Relaxed structures: Cmcm SrSn(001) on Fm-3m KCl(100)

5 cells of SrSn(001) on 8 of KCl(100), with [010] along [010]; the film is strained by +3.4% and −1.6% in the plane and −0.2% along its normal. The learned potential PET-MAD placed the film on the substrate, for up to three pairs of terminations. DFT then relaxed up to 6 Å on each side of the interface, with the rest of the substrate held and the rest of the film rigid, and the same atoms of each slab alone.

The interface (48 Cl, 48 K, 30 Sn and 30 Sr atoms), relaxed in r2SCAN+rVV10:
156
Lattice="-8.8252 8.8252 0 -4.4126 -13.2377 0 0 0 43.2" pbc="T T F"
Cl -4.415 -8.823 6.55
K -6.62 -6.617 6.576
K -2.207 -6.617 6.576
Cl -8.828 -4.411 6.55
Cl -4.415 -4.411 6.55
K -11.033 -2.204 6.576
K -6.62 -2.204 6.576
K -2.207 -2.204 6.576
Cl -8.828 0.002 6.55
Cl -4.415 0.002 6.55
Cl -0.003 0.002 6.55
K -6.62 2.208 6.576
K -2.207 2.208 6.576
Cl -8.828 4.414 6.55
Cl -4.415 4.414 6.55
K -6.62 6.621 6.576
Cl -6.617 -11.028 9.668
K -8.818 -8.82 9.668
K -4.405 -8.82 9.668
Cl -11.029 -6.616 9.668
Cl -6.616 -6.616 9.668
K -13.23 -4.408 9.668
K -8.818 -4.408 9.668
K -4.405 -4.408 9.668
Cl -11.029 -2.203 9.668
Cl -6.617 -2.203 9.668
Cl -2.204 -2.203 9.668
K -8.818 0.005 9.668
K -4.405 0.005 9.668
Cl -11.029 2.209 9.668
Cl -6.617 2.209 9.668
K -8.818 4.418 9.668
Cl -4.413 -8.825 12.792
K -6.619 -6.619 12.792
K -2.206 -6.619 12.792
Cl -8.825 -4.413 12.792
Cl -4.413 -4.413 12.792
K -11.031 -2.206 12.792
K -6.619 -2.206 12.792
K -2.206 -2.206 12.792
Cl -8.825 0 12.792
Cl -4.413 0 12.792
Cl 0 0 12.792
K -6.619 2.206 12.792
K -2.206 2.206 12.792
Cl -8.825 4.413 12.792
Cl -4.413 4.413 12.792
K -6.619 6.619 12.792
K -4.413 -8.825 15.912
Cl -6.619 -6.619 15.912
Cl -2.206 -6.619 15.912
K -8.825 -4.413 15.912
K -4.413 -4.413 15.912
Cl -11.031 -2.206 15.912
Cl -6.619 -2.206 15.912
Cl -2.206 -2.206 15.912
K -8.825 0 15.912
K -4.413 0 15.912
K 0 0 15.912
Cl -6.619 2.206 15.912
Cl -2.206 2.206 15.912
K -8.825 4.413 15.912
K -4.413 4.413 15.912
Cl -6.619 6.619 15.912
Cl -8.898 -8.744 18.932
Cl -4.511 -4.374 18.94
Cl -8.858 0.103 18.942
Cl -4.469 -13.179 19.036
K -6.674 -10.969 18.989
Cl -4.314 -8.884 19.03
K -6.562 -6.716 18.988
Cl -4.348 -0.093 19.033
K -6.513 2.157 18.987
K -11.105 -6.537 19.061
K -2.262 -6.524 19.054
Cl -8.752 -4.509 19.149
K -10.92 -2.256 19.089
K -2.154 -2.314 19.07
K -6.709 -2.145 19.056
Cl -8.721 4.345 19.143
K -8.996 -8.629 21.938
K -4.89 -4.367 21.925
K -8.851 0.509 21.925
Cl -6.845 -10.797 22.006
K -4.098 -9.028 22.121
Cl -6.477 -6.992 22.119
K -4.213 -0.298 22.129
K -0.373 0.286 22.1
Cl -6.224 2.093 22.119
Cl -2.481 -6.324 22.203
Cl -2.279 -2.772 22.198
Cl -10.425 -2.099 22.228
Cl -6.892 -1.911 22.206
Cl -11.418 -6.212 22.267
K -8.684 -4.673 22.363
K -8.544 4.291 22.35
Sr -2.703 -4.274 24.947
Sr -8.898 -1.663 24.947
Sr -6.432 -7.672 25.045
Sr -5.525 2.062 25.046
Sn -4.185 -10.867 25.213
Sr -12.238 -5.376 25.248
Sn -2.348 -0.209 25.223
Sn -9.82 -7.786 25.306
Sn -6.213 -4.137 25.257
Sn -9.062 1.85 25.253
Sn -11.249 -2.845 27.417
Sn -1.526 -1.953 27.43
Sr -5.036 -1.788 27.404
Sr -11.406 0.661 27.395
Sn -5.045 -5.53 27.502
Sr -8.635 -5.368 27.468
Sn -7.681 0.672 27.502
Sr -7.829 4.262 27.47
Sn -8.602 -9.014 27.602
Sr -6.154 -11.461 27.816
Sr -2.72 -4.289 29.74
Sr -8.914 -1.65 29.737
Sn -3.636 -10.407 29.831
Sr -6.258 -7.796 29.823
Sn -9.88 -7.715 29.845
Sr -12.43 -5.177 29.758
Sn -6.277 -4.204 29.797
Sn -2.78 -0.731 29.835
Sn -8.983 1.924 29.8
Sr -5.408 1.886 29.824
Sr -5.989 -11.601 32.108
Sn -8.532 -9.098 32.106
Sn -5.002 -5.568 32.106
Sr -8.637 -5.424 32.108
Sn -11.179 -2.92 32.106
Sn -1.472 -2.038 32.106
Sr -5.107 -1.894 32.108
Sn -7.649 0.61 32.106
Sr -11.285 0.754 32.108
Sr -7.755 4.284 32.108
Sn -3.646 -10.429 34.399
Sr -6.213 -7.869 34.43
Sn -9.823 -7.781 34.399
Sr -12.391 -5.222 34.43
Sn -6.293 -4.251 34.399
Sr -2.683 -4.339 34.43
Sr -8.861 -1.692 34.43
Sn -2.763 -0.721 34.399
Sr -5.331 1.838 34.43
Sn -8.941 1.926 34.399
Sr -5.954 -11.65 36.705
Sn -8.595 -9.013 36.733
Sr -8.602 -5.473 36.705
Sn -5.065 -5.483 36.733
Sn -11.243 -2.836 36.733
Sn -1.535 -1.953 36.733
Sr -5.072 -1.943 36.705
Sr -11.249 0.705 36.705
Sn -7.713 0.694 36.733
Sr -7.719 4.235 36.705

The strained slab of Cmcm SrSn(001) alone (30 Sn and 30 Sr atoms), relaxed in r2SCAN+rVV10:
60
Lattice="-8.8252 8.8252 0 -4.4126 -13.2377 0 0 0 25.6" pbc="T T F"
Sn -3.584 -10.484 7.005
Sn -9.762 -7.837 7.007
Sr -6.252 -7.816 6.991
Sr -12.43 -5.167 6.99
Sn -6.232 -4.308 7.006
Sr -2.722 -4.285 6.99
Sr -8.899 -1.638 6.991
Sn -2.702 -0.777 7.005
Sn -8.879 1.871 7.007
Sr -5.37 1.892 6.991
Sr -5.984 -11.618 9.295
Sn -5.024 -5.529 9.35
Sr -8.632 -5.441 9.296
Sn -11.201 -2.881 9.35
Sn -1.494 -1.999 9.35
Sr -5.102 -1.911 9.296
Sr -11.279 0.737 9.296
Sr -7.749 4.267 9.296
Sn -8.553 -9.06 9.35
Sn -7.67 0.648 9.351
Sn -3.631 -10.416 11.649
Sr -6.219 -7.85 11.626
Sn -9.809 -7.769 11.649
Sr -12.397 -5.203 11.627
Sr -2.689 -4.32 11.627
Sn -6.279 -4.239 11.649
Sr -8.867 -1.673 11.627
Sn -2.749 -0.709 11.649
Sn -8.926 1.939 11.649
Sr -5.336 1.857 11.627
Sr -5.954 -11.626 13.926
Sn -8.496 -9.123 13.924
Sn -4.966 -5.593 13.924
Sr -8.601 -5.449 13.926
Sn -11.144 -2.945 13.924
Sn -1.436 -2.063 13.924
Sr -5.072 -1.919 13.926
Sn -7.614 0.585 13.924
Sr -11.249 0.729 13.926
Sr -7.719 4.259 13.926
Sn -3.61 -10.454 16.217
Sr -6.178 -7.894 16.248
Sn -9.788 -7.806 16.217
Sr -12.355 -5.247 16.248
Sr -2.647 -4.364 16.248
Sn -6.258 -4.276 16.217
Sr -8.825 -1.717 16.248
Sn -2.728 -0.746 16.217
Sr -5.295 1.813 16.248
Sn -8.905 1.902 16.217
Sr -5.919 -11.675 18.523
Sr -8.566 -5.498 18.523
Sr -5.036 -1.968 18.523
Sr -11.214 0.68 18.523
Sr -7.684 4.21 18.523
Sn -8.56 -9.038 18.551
Sn -5.03 -5.508 18.551
Sn -11.207 -2.861 18.551
Sn -1.5 -1.978 18.551
Sn -7.677 0.67 18.551
